Relaxed point defects in SrSmInS3Se (Pnma)

Each is one defect in a periodic cell, named by the atoms that it adds and removes. Nearby atoms may have rearranged, and its site needn't be the most stable one. Unless it was free, the lattice is the bulk crystal's, which may come from another functional.

Se in place of one In atom (In11S36Se13Sm12Sr12, charge +1), loosely relaxed in r2SCAN+rVV10:
84
Lattice="11.4789 0 0 0 12.109 0 0 0 14.4493" pbc="T T T"
Se 1.693 2.978 0.067
Se 1.694 7.058 0.137
Se 1.685 11.137 0.07
S 4.989 3.044 1.303
S 5.023 7.062 1.292
S 4.987 11.077 1.302
Sm 6.943 5.046 1.446
Sm 6.945 9.077 1.445
Sm 6.874 1.007 1.487
In 10.812 3.022 1.621
In 10.811 11.098 1.623
In 10.826 7.06 1.651
Sr 3.019 1.007 2.331
Sr 3.052 5.061 2.359
Sr 3.054 9.058 2.362
S 8.446 3.011 2.653
S 8.46 7.061 2.678
S 8.447 11.112 2.655
S 0.065 1.006 3.06
S 0.092 5.028 3.068
S 0.093 9.092 3.068
S 5.819 5.045 4.143
S 5.819 9.08 4.141
S 5.802 1.008 4.152
S 2.699 3.027 4.53
S 2.699 11.097 4.528
S 2.706 7.061 4.551
Sr 8.767 1.007 4.885
Sr 8.777 5.04 4.887
Sr 8.775 9.08 4.889
In 5.057 3.035 5.585
In 5.079 7.062 5.586
In 5.057 11.091 5.584
Sm 1.205 1.006 5.766
Sm 1.212 5.04 5.794
Sm 1.211 9.084 5.793
S 10.75 3.024 5.918
S 10.767 7.062 5.933
S 10.748 11.099 5.915
Se 7.403 3.033 7.105
Se 7.42 7.062 7.12
Se 7.402 11.095 7.104
Se 4.077 1.006 7.36
Se 4.079 5.048 7.36
Se 4.08 9.077 7.362
S 0.71 1.007 8.482
S 0.698 5.026 8.526
S 0.698 9.099 8.525
Sm 10.245 3.011 8.626
Sm 10.244 11.115 8.623
Sm 10.249 7.061 8.66
In 6.411 1.007 8.879
In 6.42 5.035 8.9
In 6.421 9.087 8.898
Sr 2.709 3.028 9.518
Sr 2.706 7.063 9.538
Sr 2.71 11.096 9.518
S 8.772 1.008 9.924
S 8.796 5.022 9.953
S 8.798 9.102 9.95
S 5.649 3.01 10.337
S 5.681 7.062 10.332
S 5.653 11.112 10.336
S 11.412 7.062 11.347
S 11.459 2.921 11.384
S 11.455 11.201 11.39
S 3.03 5.042 11.738
S 3.028 9.083 11.737
S 2.96 1.006 11.767
Sr 8.431 3.014 12.133
Sr 8.442 7.063 12.132
Sr 8.432 11.111 12.132
Se 0.705 1.002 12.816
In 0.692 5.057 12.797
In 0.692 9.061 12.802
Sm 4.515 3.033 13.025
Sm 4.524 7.062 13.014
Sm 4.517 11.088 13.023
S 6.448 1.006 13.199
S 6.456 5.041 13.177
S 6.456 9.084 13.175
Se 9.865 1.009 14.23
Se 9.858 5.038 14.292
Se 9.852 9.088 14.292

Sr in place of one S atom (In12S35Se12Sm12Sr13, charge +2), loosely relaxed in r2SCAN+rVV10:
84
Lattice="11.4789 0 0 0 12.109 0 0 0 14.4493" pbc="T T T"
Se 1.637 3.095 0.123
Se 1.671 11.108 0.128
Se 1.63 7.107 0.154
Sm 7.175 1.112 1.058
S 5.1 2.918 1.309
S 5.022 7.095 1.257
S 5.07 11.286 1.25
Sm 6.984 5.088 1.438
Sm 6.965 9.071 1.438
In 10.801 11.119 1.634
In 10.804 3.098 1.683
In 10.836 7.102 1.686
Sr 2.799 1.109 2.121
Sr 3.075 5.055 2.321
Sr 3.05 9.102 2.32
S 8.413 3.013 2.693
S 8.488 7.11 2.684
S 8.322 11.251 2.728
S 0.018 0.997 3.105
S 0.082 5.082 3.102
S 0.071 9.17 3.12
S 5.882 5.103 4.02
Sr 5.741 11.798 3.977
S 5.801 8.996 4.074
S 2.653 3.003 4.419
S 2.694 7.1 4.468
S 2.913 11.153 4.661
Sr 8.957 1.157 4.922
Sr 8.8 5.081 4.891
Sr 8.753 9.103 4.903
In 5.283 2.826 5.202
In 5.082 6.963 5.475
Sm 1.249 1.08 5.81
Sm 1.313 5.049 5.772
Sm 1.162 9.058 5.783
S 10.84 3.092 5.935
S 10.768 7.07 5.923
S 10.725 11.138 5.977
In 4.529 10.902 6.689
Se 7.126 11.29 6.76
Se 7.384 7.194 7.119
Se 7.613 3.09 7.168
Se 4.172 4.898 7.219
Se 3.917 8.648 7.474
Se 3.9 1.076 7.578
S 0.679 1.048 8.533
S 0.721 5.089 8.492
S 0.694 9.103 8.519
Sm 10.246 3.076 8.646
Sm 10.245 7.082 8.633
Sm 10.315 11.134 8.705
In 6.449 1.124 8.844
In 6.41 5.006 8.814
In 6.4 8.888 9.068
Sr 2.645 3.088 9.604
Sr 2.578 7.022 9.696
Sr 2.557 11.121 9.698
S 8.765 0.989 9.899
S 8.758 5.115 9.93
S 8.773 9.121 9.91
S 5.601 11.054 10.128
S 5.646 3.061 10.318
S 5.621 6.94 10.384
S 11.396 3.064 11.349
S 11.367 7.111 11.38
S 11.417 11.12 11.391
S 3.047 1.043 11.779
S 3 5.046 11.835
S 3.025 9.086 11.799
Sr 8.445 3.081 12.045
Sr 8.428 7.078 12.135
Sr 8.48 11.098 12.099
In 0.691 1.067 12.766
In 0.609 5.087 12.804
In 0.658 9.092 12.845
S 6.477 1.008 12.932
Sm 4.541 11.109 12.949
Sm 4.543 3.052 13.017
Sm 4.522 7.067 13.031
S 6.454 5.041 13.183
S 6.45 9.118 13.155
Se 9.848 1.049 14.282
Se 9.787 5.074 14.335
Se 9.78 9.172 14.374

Sr in place of one S atom (In12S35Se12Sm12Sr13, charge +4), loosely relaxed in r2SCAN+rVV10:
84
Lattice="11.4789 0 0 0 12.109 0 0 0 14.4493" pbc="T T T"
Se 1.64 3.108 0.076
Se 1.64 11.017 0.076
Se 1.609 7.06 0.152
Sm 7.25 1.01 1.002
S 5.034 7.063 1.333
S 5.098 2.805 1.377
S 5.099 11.322 1.375
Sm 6.963 5.037 1.467
Sm 6.963 9.092 1.466
In 10.747 3.063 1.665
In 10.803 7.065 1.694
In 10.751 11.068 1.665
Sr 2.648 1.01 1.911
Sr 3.038 5.029 2.288
Sr 3.04 9.099 2.289
S 8.442 7.065 2.732
S 8.302 2.903 2.771
S 8.304 11.226 2.766
S 0.028 1.01 3.099
S 0.066 5.012 3.127
S 0.068 9.117 3.127
Sr 5.377 1.008 3.944
S 5.817 5.025 4.157
S 5.81 9.101 4.153
S 2.926 2.933 4.463
S 2.733 7.064 4.479
S 2.928 11.201 4.46
Sr 9.091 1.01 4.902
Sr 8.816 5.032 4.904
Sr 8.814 9.099 4.903
In 5.098 7.063 5.477
Sm 1.32 1.01 5.808
Sm 1.244 5.072 5.786
Sm 1.242 9.057 5.786
S 10.789 7.065 5.926
S 10.867 3.034 5.96
In 4.925 3.494 6.007
In 4.925 10.634 6.004
S 10.866 11.096 5.962
Se 7.346 2.922 6.876
Se 7.341 11.229 6.863
Se 7.332 7.072 7.124
Se 4.138 1.013 7.178
Se 3.954 5.258 7.501
Se 3.951 8.876 7.503
S 0.813 1.01 8.518
S 0.72 5.068 8.51
S 0.72 9.061 8.511
Sm 10.272 7.065 8.635
Sm 10.356 3.026 8.681
Sm 10.358 11.103 8.683
In 6.46 1.011 8.832
In 6.421 5.131 8.982
In 6.417 8.99 8.989
Sr 2.693 3.059 9.602
Sr 2.693 11.071 9.603
Sr 2.569 7.065 9.74
S 8.803 1.009 9.834
S 8.787 5.036 9.873
S 8.786 9.094 9.871
S 5.659 3.045 10.22
S 5.661 11.084 10.216
S 5.644 7.061 10.431
S 11.417 3.046 11.341
S 11.419 11.08 11.344
S 11.339 7.062 11.39
S 3.076 1.01 11.754
S 3.036 5.038 11.818
S 3.035 9.089 11.819
Sr 8.46 3.051 12.046
Sr 8.461 11.077 12.045
Sr 8.396 7.066 12.129
In 0.711 1.009 12.693
In 0.64 5.068 12.809
In 0.639 9.054 12.81
S 6.475 1.009 12.901
Sm 4.537 3.028 13.028
Sm 4.537 11.101 13.027
Sm 4.511 7.063 13.079
S 6.438 5.008 13.214
S 6.438 9.121 13.213
Se 9.898 1.013 14.267
Se 9.756 5.012 14.383
Se 9.759 9.126 14.38

Sr in place of one S atom (In12S35Se12Sm12Sr13, charge +3, atomic moments summing to 0.5 μB), loosely relaxed in r2SCAN+rVV10:
84
Lattice="11.4789 0 0 0 12.109 0 0 0 14.4493" pbc="T T T"
Se 1.634 3.092 0.108
Se 1.673 11.089 0.115
Se 1.627 7.093 0.152
Sm 7.19 1.09 1.021
S 5.111 2.888 1.328
S 5.032 7.078 1.278
S 5.077 11.289 1.254
Sm 6.982 5.07 1.436
Sm 6.971 9.069 1.431
In 10.807 11.106 1.628
In 10.79 3.083 1.672
In 10.837 7.091 1.689
Sr 2.787 1.09 2.07
Sr 3.064 5.045 2.297
Sr 3.051 9.1 2.309
S 8.388 2.983 2.705
S 8.482 7.094 2.692
S 8.319 11.252 2.725
S 0.039 0.993 3.101
S 0.083 5.056 3.106
S 0.071 9.159 3.122
Sr 5.725 11.93 3.976
S 5.869 5.1 4.067
S 5.807 9.084 4.064
S 2.734 2.974 4.434
S 2.707 7.088 4.459
S 2.928 11.145 4.65
Sr 9.033 1.12 4.885
Sr 8.817 5.066 4.878
Sr 8.759 9.102 4.895
In 5.098 7.06 5.442
In 5.11 3.131 5.538
Sm 1.262 1.05 5.817
Sm 1.295 5.056 5.77
Sm 1.174 9.047 5.782
S 10.852 3.076 5.936
S 10.769 7.062 5.92
S 10.746 11.12 5.978
In 4.545 10.896 6.671
Se 7.129 11.328 6.732
Se 7.511 3.066 7.092
Se 7.363 7.184 7.115
Se 4.11 5 7.289
Se 3.925 1.118 7.513
Se 3.91 8.656 7.477
S 0.694 1.037 8.532
S 0.712 5.078 8.49
S 0.697 9.09 8.518
Sm 10.26 3.062 8.643
Sm 10.25 7.081 8.63
Sm 10.323 11.118 8.704
In 6.426 5.034 8.846
In 6.455 1.097 8.868
In 6.402 8.885 9.069
Sr 2.636 3.079 9.62
Sr 2.563 7.02 9.712
Sr 2.554 11.109 9.699
S 8.774 0.991 9.88
S 8.768 5.091 9.903
S 8.769 9.116 9.904
S 5.585 11.049 10.106
S 5.644 3.06 10.293
S 5.618 6.948 10.396
S 11.398 3.056 11.341
S 11.358 7.098 11.38
S 11.417 11.109 11.383
S 3.057 1.035 11.773
S 3.006 5.042 11.838
S 3.026 9.077 11.801
Sr 8.455 3.074 12.043
Sr 8.424 7.067 12.133
Sr 8.49 11.089 12.099
In 0.698 1.055 12.754
In 0.611 5.079 12.802
In 0.654 9.08 12.842
S 6.478 1.001 12.902
Sm 4.546 3.045 13.02
Sm 4.521 7.061 13.048
Sm 4.542 11.099 12.954
S 6.449 9.113 13.149
S 6.457 5.029 13.186
Se 9.864 1.04 14.278
Se 9.783 5.056 14.349
Se 9.777 9.159 14.374

Sr in place of one S atom (In12S35Se12Sm12Sr13, charge +1, atomic moments summing to 0.6 μB), loosely relaxed in r2SCAN+rVV10:
84
Lattice="11.4789 0 0 0 12.109 0 0 0 14.4493" pbc="T T T"
Se 1.634 3.081 0.116
Se 1.626 7.107 0.14
Se 1.668 11.108 0.113
Sm 7.151 1.101 1.088
S 5.085 2.923 1.303
S 5.011 7.1 1.261
S 5.068 11.278 1.272
Sm 6.968 5.087 1.451
Sm 6.961 9.07 1.453
In 10.803 11.118 1.643
In 10.793 3.093 1.676
In 10.834 7.102 1.681
Sr 2.802 1.09 2.145
Sr 3.063 5.053 2.309
Sr 3.046 9.116 2.332
S 8.401 3.014 2.699
S 8.488 7.103 2.683
S 8.331 11.242 2.732
S 0.014 1.015 3.087
S 0.075 5.078 3.093
S 0.071 9.152 3.104
S 5.882 5.114 4.034
Sr 5.759 11.786 4.044
S 5.836 8.982 4.104
S 2.664 3.021 4.408
S 2.69 7.09 4.445
S 2.845 11.162 4.572
Sr 8.997 1.147 4.933
Sr 8.809 5.082 4.899
Sr 8.786 9.113 4.913
In 5.285 2.83 5.212
In 5.054 6.965 5.507
Sm 1.301 1.059 5.801
Sm 1.312 5.053 5.774
Sm 1.211 9.081 5.785
S 10.859 3.091 5.933
S 10.779 7.075 5.918
S 10.812 11.137 5.906
In 4.662 10.844 6.644
Se 7.442 11.327 6.905
Se 7.382 7.204 7.136
Se 7.621 3.135 7.17
Se 4.162 4.894 7.221
Se 3.856 8.627 7.489
Se 3.895 1.044 7.588
S 0.65 1.039 8.518
S 0.713 5.091 8.494
S 0.645 9.118 8.513
Sm 10.239 3.079 8.644
Sm 10.233 7.088 8.626
Sm 10.219 11.151 8.609
In 6.45 1.113 8.83
In 6.407 5.016 8.82
In 6.41 8.905 9.073
Sr 2.643 3.075 9.582
Sr 2.557 7.024 9.695
Sr 2.54 11.115 9.652
S 8.762 1.022 9.936
S 8.755 5.118 9.946
S 8.774 9.113 9.941
S 5.595 11.047 10.154
S 5.638 3.062 10.316
S 5.608 6.949 10.384
S 11.392 3.065 11.352
S 11.358 7.104 11.382
S 11.393 11.123 11.362
S 3.034 1.037 11.764
S 2.994 5.045 11.824
S 3.015 9.089 11.789
Sr 8.435 3.086 12.056
Sr 8.417 7.08 12.141
Sr 8.467 11.107 12.091
In 0.672 1.049 12.752
In 0.61 5.083 12.808
In 0.641 9.107 12.816
S 6.46 1.008 12.954
Sm 4.529 3.048 13.006
Sm 4.511 7.07 13.03
Sm 4.523 11.109 12.953
S 6.44 5.044 13.192
S 6.436 9.121 13.167
Se 9.826 1.04 14.285
Se 9.777 5.069 14.336
Se 9.772 9.171 14.366

Sr in place of one Se atom (In12S36Se11Sm12Sr13, charge +2), loosely relaxed in r2SCAN+rVV10:
84
Lattice="11.4789 0 0 0 12.109 0 0 0 14.4493" pbc="T T T"
Se 1.654 3.043 0.166
Se 1.635 7.062 0.171
Se 1.661 11.08 0.17
S 5.021 7.053 1.181
S 5.015 3.069 1.305
Sm 6.999 5.068 1.33
S 5.023 11.097 1.347
Sm 6.982 9.067 1.358
Sm 6.923 1.028 1.459
In 10.747 3.081 1.604
In 10.749 11.05 1.625
In 10.886 7.068 1.709
Sr 3.019 1.01 2.348
Sr 3.024 5.062 2.318
Sr 3.042 9.074 2.353
S 8.522 7.061 2.607
S 8.407 3.054 2.698
S 8.387 11.097 2.716
S 11.473 1.019 2.947
S 0.09 5.006 3.123
S 0.086 9.114 3.129
S 5.857 8.725 3.944
S 5.872 5.378 3.963
S 5.734 1.159 4.193
S 2.667 7.048 4.557
S 2.732 2.918 4.721
S 2.64 11.189 4.678
Sr 8.795 5.104 4.846
Sr 8.785 9.019 4.845
Sr 8.633 1.011 4.928
In 5.28 3.451 5.186
In 5.281 10.627 5.314
Sm 0.859 0.979 5.499
In 4.945 7.066 5.732
Sm 1.189 5.02 5.81
Sm 1.2 9.108 5.818
S 10.608 3.064 5.985
S 10.745 7.058 5.96
S 10.615 11.05 5.966
Sr 4.33 0.898 6.716
Se 7.222 2.944 7.127
Se 7.352 7.065 7.065
Se 4.048 4.92 7.31
Se 7.478 11.258 7.291
Se 3.977 9.017 7.438
S 1.19 1.016 8.256
S 0.714 5.078 8.533
S 0.669 9.059 8.54
Sm 10.362 3.058 8.712
Sm 10.219 7.068 8.665
Sm 10.288 11.073 8.692
In 6.391 5.023 8.863
In 6.385 9.111 8.867
In 6.759 0.987 9.202
Sr 2.68 7.065 9.591
Sr 2.585 3.128 9.753
Sr 2.53 10.984 9.773
S 8.762 4.983 9.884
S 8.745 9.116 9.919
S 9.033 1.038 10.112
S 5.556 2.948 10.242
S 5.506 11.17 10.248
S 5.672 7.048 10.279
S 11.461 3.024 11.372
S 11.401 7.062 11.37
S 11.433 11.108 11.382
S 3.017 1.005 11.814
S 3.051 5.077 11.817
S 3.038 9.048 11.832
Sr 8.448 7.061 12.094
Sr 8.519 3.048 12.217
Sr 8.508 11.087 12.22
In 0.681 5.064 12.83
In 0.662 9.067 12.84
In 0.678 1.006 12.889
Sm 4.522 3.018 13.049
Sm 4.587 7.064 12.967
S 6.478 5.006 13.077
S 6.466 9.122 13.092
Sm 4.512 11.108 13.073
S 6.458 1.01 13.168
Se 9.789 1.01 14.304
Se 9.815 5.055 14.3
Se 9.802 9.093 14.317

Sr in place of one Se atom (In12S36Se11Sm12Sr13, charge +4), loosely relaxed in r2SCAN+rVV10:
84
Lattice="11.4789 0 0 0 12.109 0 0 0 14.4493" pbc="T T T"
Se 1.655 3.043 0.178
Se 1.639 7.058 0.201
Se 1.653 11.073 0.176
S 5.058 7.061 1.225
S 5.037 3.038 1.326
Sm 7.017 5.055 1.326
Sm 7.017 9.069 1.324
S 5.036 11.085 1.327
Sm 6.959 1.006 1.399
In 10.745 3.081 1.603
In 10.743 11.038 1.606
In 10.892 7.058 1.739
Sr 3.023 1.007 2.315
Sr 3.036 5.054 2.315
Sr 3.034 9.065 2.312
S 8.514 7.06 2.628
S 8.401 3.033 2.713
S 8.399 11.09 2.715
S 0.001 1.005 2.952
S 0.097 4.988 3.154
S 0.095 9.13 3.154
S 5.84 5.308 3.967
S 5.844 8.813 3.963
S 5.685 1.007 4.161
S 2.679 7.062 4.571
S 2.774 2.879 4.779
Sr 8.789 5.102 4.843
Sr 8.792 9.016 4.839
S 2.777 11.247 4.779
Sr 8.617 1.007 4.899
In 5.274 3.376 5.2
In 5.28 10.746 5.191
Sm 0.786 1.008 5.483
In 4.954 7.064 5.708
Sm 1.194 5.036 5.827
Sm 1.195 9.091 5.826
S 10.594 3.065 6.022
S 10.746 7.062 5.977
S 10.592 11.058 6.019
Sr 4.082 0.998 6.932
Se 7.118 2.908 7.062
Se 7.307 7.068 7.055
Se 7.114 11.231 7.066
Se 4.024 4.935 7.344
Se 4.02 9.194 7.346
S 1.305 1.007 8.234
S 0.733 5.09 8.548
S 0.732 9.035 8.547
Sm 10.245 7.063 8.68
Sm 10.418 3.069 8.758
Sm 10.417 11.055 8.757
In 6.368 5.04 8.853
In 6.363 9.092 8.855
In 6.686 1.01 9.174
Sr 2.726 7.064 9.593
Sr 2.57 3.16 9.827
S 8.751 4.966 9.833
S 8.749 9.16 9.831
Sr 2.567 10.965 9.83
S 8.987 1.007 9.977
S 5.538 2.965 10.232
S 5.534 11.163 10.231
S 5.684 7.064 10.284
S 11.456 3.008 11.388
S 11.404 7.06 11.37
S 11.455 11.114 11.391
S 3.035 1.008 11.833
S 3.053 5.093 11.854
S 3.054 9.03 11.856
Sr 8.456 7.064 12.069
Sr 8.523 3.034 12.195
Sr 8.523 11.09 12.196
In 0.706 1.006 12.924
In 0.679 5.07 12.85
In 0.678 9.047 12.851
Sm 4.603 7.062 13.003
S 6.473 1.008 13.128
Sm 4.536 3.023 13.071
S 6.491 5.005 13.071
S 6.491 9.119 13.071
Sm 4.536 11.101 13.07
Se 9.791 1.008 14.297
Se 9.82 5.051 14.315
Se 9.818 9.077 14.316

Sr in place of one Se atom (In12S36Se11Sm12Sr13, charge -2), loosely relaxed in r2SCAN+rVV10:
84
Lattice="11.4789 0 0 0 12.109 0 0 0 14.4493" pbc="T T T"
Se 1.667 3.036 0.145
Se 1.668 11.083 0.146
Se 1.653 7.059 0.176
S 5.004 7.059 1.25
S 5.011 3.063 1.278
S 5.013 11.055 1.278
Sm 6.961 5.043 1.427
Sm 6.962 9.073 1.428
Sm 6.944 1.003 1.486
In 10.757 3.089 1.573
In 10.756 11.033 1.576
In 10.89 7.062 1.692
Sr 3.103 1.004 2.367
Sr 3.066 5.026 2.38
Sr 3.067 9.092 2.378
S 8.519 7.056 2.603
S 8.452 3.028 2.705
S 8.449 11.088 2.709
S 0.037 1.006 2.836
S 0.112 5.025 3.096
S 0.111 9.099 3.1
S 5.802 1.006 3.984
S 5.863 5.266 4.035
S 5.855 8.86 4.034
S 2.692 7.059 4.544
S 2.649 2.954 4.596
S 2.651 11.166 4.599
Sr 8.839 5.111 4.857
Sr 8.841 9.006 4.855
Sr 8.533 1.005 5.037
Sm 0.825 1.005 5.38
In 5.415 3.328 5.529
In 5.421 10.797 5.532
In 4.999 7.063 5.705
Sm 1.253 5 5.825
Sm 1.257 9.119 5.826
S 10.693 3.057 5.892
S 10.798 7.06 5.95
S 10.694 11.065 5.893
Sr 3.88 1.005 6.589
Se 7.371 7.062 7.109
Se 7.778 3.363 7.16
Se 7.78 10.759 7.161
Se 3.927 5.123 7.477
Se 3.935 9.001 7.476
S 1.211 1.012 8.208
S 0.668 5.067 8.537
S 0.668 9.061 8.537
Sm 10.191 7.065 8.649
Sm 10.272 3.057 8.655
Sm 10.275 11.073 8.653
In 6.304 1.01 8.766
In 6.412 5.037 8.915
In 6.412 9.091 8.915
Sr 2.652 7.065 9.601
Sr 2.639 3.154 9.716
Sr 2.638 10.977 9.717
S 8.769 1.008 9.834
S 8.802 5.054 10
S 8.802 9.075 10.001
S 5.666 7.065 10.341
S 5.628 3.109 10.408
S 5.623 11.016 10.407
S 11.427 2.998 11.339
S 11.43 11.125 11.342
S 11.403 7.062 11.371
S 3.02 1.011 11.786
S 3.013 5.089 11.837
S 3.014 9.042 11.837
Sr 8.403 3.002 12.076
Sr 8.452 7.067 12.137
Sr 8.403 11.127 12.077
In 0.647 5.041 12.814
In 0.65 9.077 12.818
In 0.665 1.007 12.85
Sm 4.54 3.04 13.018
Sm 4.577 7.065 13.012
Sm 4.537 11.092 13.019
S 6.432 1.01 13.189
S 6.49 5.055 13.177
S 6.489 9.075 13.18
Se 9.759 1.009 14.225
Se 9.805 5.033 14.28
Se 9.804 9.102 14.282

Sr in place of one Se atom (In12S36Se11Sm12Sr13, charge +3, atomic moments summing to 0.6 μB), loosely relaxed in r2SCAN+rVV10:
84
Lattice="11.4789 0 0 0 12.109 0 0 0 14.4493" pbc="T T T"
Se 1.655 3.043 0.171
Se 1.64 7.064 0.186
Se 1.655 11.076 0.165
S 5.045 7.068 1.219
S 5.026 3.059 1.319
Sm 7.012 5.063 1.33
Sm 6.998 9.075 1.349
S 5.029 11.092 1.334
Sm 6.937 1.019 1.427
In 10.743 3.084 1.599
In 10.744 11.041 1.605
In 10.886 7.068 1.721
Sr 3.027 1.008 2.329
Sr 3.026 5.063 2.315
Sr 3.04 9.078 2.341
S 8.513 7.066 2.621
S 8.402 3.04 2.708
S 8.398 11.1 2.711
S 0.001 1.012 2.931
S 0.088 5.001 3.136
S 0.091 9.123 3.138
S 5.859 5.345 3.961
S 5.847 8.834 3.998
S 5.699 1.061 4.185
S 2.677 7.056 4.562
S 2.757 2.906 4.731
S 2.699 11.222 4.724
Sr 8.796 5.105 4.841
Sr 8.788 9.023 4.846
Sr 8.622 1.008 4.916
In 5.293 3.399 5.166
In 5.261 10.711 5.359
Sm 0.817 0.994 5.475
In 4.956 7.064 5.715
Sm 1.196 5.029 5.818
Sm 1.203 9.107 5.819
S 10.598 3.067 6.007
S 10.75 7.061 5.965
S 10.613 11.055 5.983
Sr 4.134 0.993 6.838
Se 7.154 2.922 7.082
Se 7.334 7.045 7.064
Se 7.353 11.199 7.182
Se 4.038 4.906 7.318
Se 4.003 9.075 7.409
S 1.281 1.025 8.227
S 0.729 5.086 8.542
S 0.692 9.05 8.541
Sm 10.405 3.059 8.741
Sm 10.231 7.059 8.669
Sm 10.322 11.052 8.708
In 6.377 5.026 8.858
In 6.378 9.085 8.87
In 6.722 0.987 9.156
Sr 2.704 7.065 9.592
Sr 2.586 3.151 9.799
Sr 2.542 10.976 9.8
S 8.76 4.965 9.855
S 8.748 9.124 9.887
S 9.005 1.022 10.033
S 5.555 2.949 10.234
S 5.522 11.165 10.231
S 5.674 7.047 10.29
S 11.46 3.017 11.382
S 11.403 7.057 11.371
S 11.439 11.113 11.375
S 3.026 1.006 11.824
S 3.055 5.09 11.842
S 3.045 9.039 11.842
Sr 8.45 7.056 12.081
Sr 8.516 3.038 12.199
Sr 8.514 11.09 12.203
In 0.684 5.068 12.845
In 0.667 9.058 12.839
In 0.693 1.003 12.905
Sm 4.592 7.067 12.997
S 6.467 1.009 13.146
Sm 4.528 3.019 13.063
S 6.481 5.007 13.079
S 6.481 9.119 13.085
Sm 4.527 11.105 13.069
Se 9.788 1.01 14.295
Se 9.816 5.054 14.306
Se 9.807 9.082 14.311

Sr in place of one Se atom (In12S36Se11Sm12Sr13, charge -1, atomic moments summing to 0.6 μB), loosely relaxed in r2SCAN+rVV10:
84
Lattice="11.4789 0 0 0 12.109 0 0 0 14.4493" pbc="T T T"
Se 1.662 3.039 0.142
Se 1.663 11.081 0.141
Se 1.655 7.061 0.171
S 5.011 7.06 1.249
S 5.022 3.052 1.307
S 5.021 11.071 1.306
Sm 6.974 5.05 1.414
Sm 6.972 9.073 1.415
Sm 6.95 1.008 1.484
In 10.751 3.088 1.574
In 10.752 11.032 1.575
In 10.895 7.063 1.691
Sr 3.081 1.005 2.355
Sr 3.059 5.035 2.37
Sr 3.059 9.084 2.366
S 8.524 7.06 2.604
S 8.44 3.031 2.715
S 8.44 11.092 2.716
S 0.029 1.006 2.843
S 0.11 5.019 3.099
S 0.11 9.105 3.104
S 5.864 5.284 4.03
S 5.858 8.839 4.031
S 5.795 1.008 4.088
S 2.694 7.06 4.548
S 2.681 2.952 4.62
S 2.675 11.166 4.612
Sr 8.842 5.117 4.856
Sr 8.843 9.008 4.856
Sr 8.567 1.006 5.024
Sm 0.826 1.005 5.381
In 5.422 3.361 5.484
In 5.412 10.757 5.491
In 4.994 7.06 5.716
Sm 1.249 5.006 5.824
Sm 1.251 9.114 5.825
S 10.691 3.057 5.891
S 10.696 11.064 5.902
S 10.794 7.062 5.955
Sr 3.887 0.999 6.601
Se 7.714 3.347 7.137
Se 7.35 7.07 7.122
Se 7.709 10.803 7.126
Se 3.969 5.076 7.434
Se 3.963 9.039 7.438
S 1.211 1.014 8.198
S 0.684 5.061 8.536
S 0.682 9.061 8.539
Sm 10.266 3.057 8.646
Sm 10.268 11.068 8.648
Sm 10.213 7.063 8.655
In 6.289 1.014 8.788
In 6.418 5.041 8.93
In 6.415 9.088 8.924
Sr 2.669 7.061 9.595
Sr 2.637 3.141 9.729
Sr 2.635 10.986 9.727
S 8.764 1.007 9.817
S 8.807 5.051 9.986
S 8.801 9.077 9.981
S 5.664 7.064 10.34
S 5.628 3.119 10.416
S 5.627 11.01 10.411
S 11.423 2.993 11.334
S 11.425 11.129 11.336
S 11.405 7.061 11.371
S 3.024 1.008 11.793
S 3.013 5.085 11.836
S 3.014 9.042 11.834
Sr 8.406 2.998 12.075
Sr 8.451 7.065 12.135
Sr 8.404 11.129 12.076
In 0.664 1.007 12.848
In 0.647 5.038 12.809
In 0.648 9.081 12.811
Sm 4.537 3.036 13.033
Sm 4.569 7.062 13.015
Sm 4.536 11.091 13.032
S 6.436 1.009 13.201
S 6.486 5.051 13.176
S 6.483 9.076 13.177
Se 9.759 1.008 14.236
Se 9.807 5.027 14.287
Se 9.804 9.102 14.287

Sr in place of one In atom (In11S36Se12Sm12Sr13, charge -1), relaxed in r2SCAN+rVV10:
84
Lattice="11.4789 0 0 0 12.109 0 0 0 14.4493" pbc="T T T"
Se 9.614 1.008 -0.001
Se 1.649 7.053 0.113
Se 1.73 3.175 0.242
Se 1.73 10.936 0.236
S 5.048 3.026 1.282
S 5.034 7.062 1.275
S 5.046 11.099 1.283
Sm 6.976 1.006 1.44
Sm 6.972 5.041 1.431
Sm 6.971 9.084 1.431
In 10.806 3.033 1.67
In 10.8 7.061 1.661
In 10.805 11.087 1.672
Sr 3.043 1.008 2.307
Sr 3.064 5.055 2.34
Sr 3.065 9.066 2.342
S 8.444 3.046 2.742
S 8.436 7.063 2.718
S 8.445 11.077 2.744
S 0.086 1.005 3.098
S 0.065 5.058 3.109
S 0.067 9.064 3.111
S 5.813 1.007 4.138
S 5.813 5.044 4.127
S 5.813 9.08 4.126
S 2.71 3.02 4.525
S 2.705 7.062 4.534
S 2.712 11.105 4.524
Sr 8.777 1.007 4.907
Sr 8.775 5.045 4.911
Sr 8.774 9.078 4.912
In 5.073 3.022 5.568
In 5.073 7.061 5.561
In 5.074 11.101 5.57
Sm 1.221 1.007 5.793
Sm 1.209 5.041 5.766
Sm 1.21 9.083 5.766
S 10.767 3.022 5.939
S 10.753 7.062 5.928
S 10.766 11.102 5.94
Se 7.406 3.02 7.084
Se 7.397 7.061 7.07
Se 7.407 11.107 7.087
Se 4.077 5.042 7.344
Se 4.076 9.081 7.345
Se 4.073 1.006 7.359
S 0.708 1.007 8.517
S 0.731 5.068 8.465
S 0.731 9.055 8.465
Sm 10.269 7.063 8.648
Sm 10.263 3.05 8.672
Sm 10.264 11.073 8.672
In 6.405 1.006 8.898
In 6.402 5.053 8.864
In 6.399 9.069 8.864
Sr 2.701 7.064 9.539
Sr 2.687 3.034 9.557
Sr 2.686 11.09 9.557
S 8.781 1.006 9.923
S 8.746 5.07 9.893
S 8.743 9.055 9.893
S 5.679 3.048 10.301
S 5.651 7.061 10.307
S 5.679 11.074 10.302
S 11.356 3.211 11.269
S 11.394 7.061 11.335
S 11.358 10.913 11.269
S 3.206 1.007 11.658
S 3.049 5.051 11.738
S 3.05 9.073 11.74
Sr 8.444 3.039 12.115
Sr 8.444 7.063 12.118
Sr 8.444 11.085 12.116
In 0.673 5.076 12.779
In 0.674 9.046 12.782
Sr 0.653 1.008 12.88
Sm 4.53 3.016 12.998
Sm 4.528 7.062 13.004
Sm 4.532 11.108 12.999
S 6.467 1.009 13.158
S 6.463 5.049 13.156
S 6.463 9.075 13.156
Se 9.796 5.056 14.335
Se 9.796 9.073 14.332
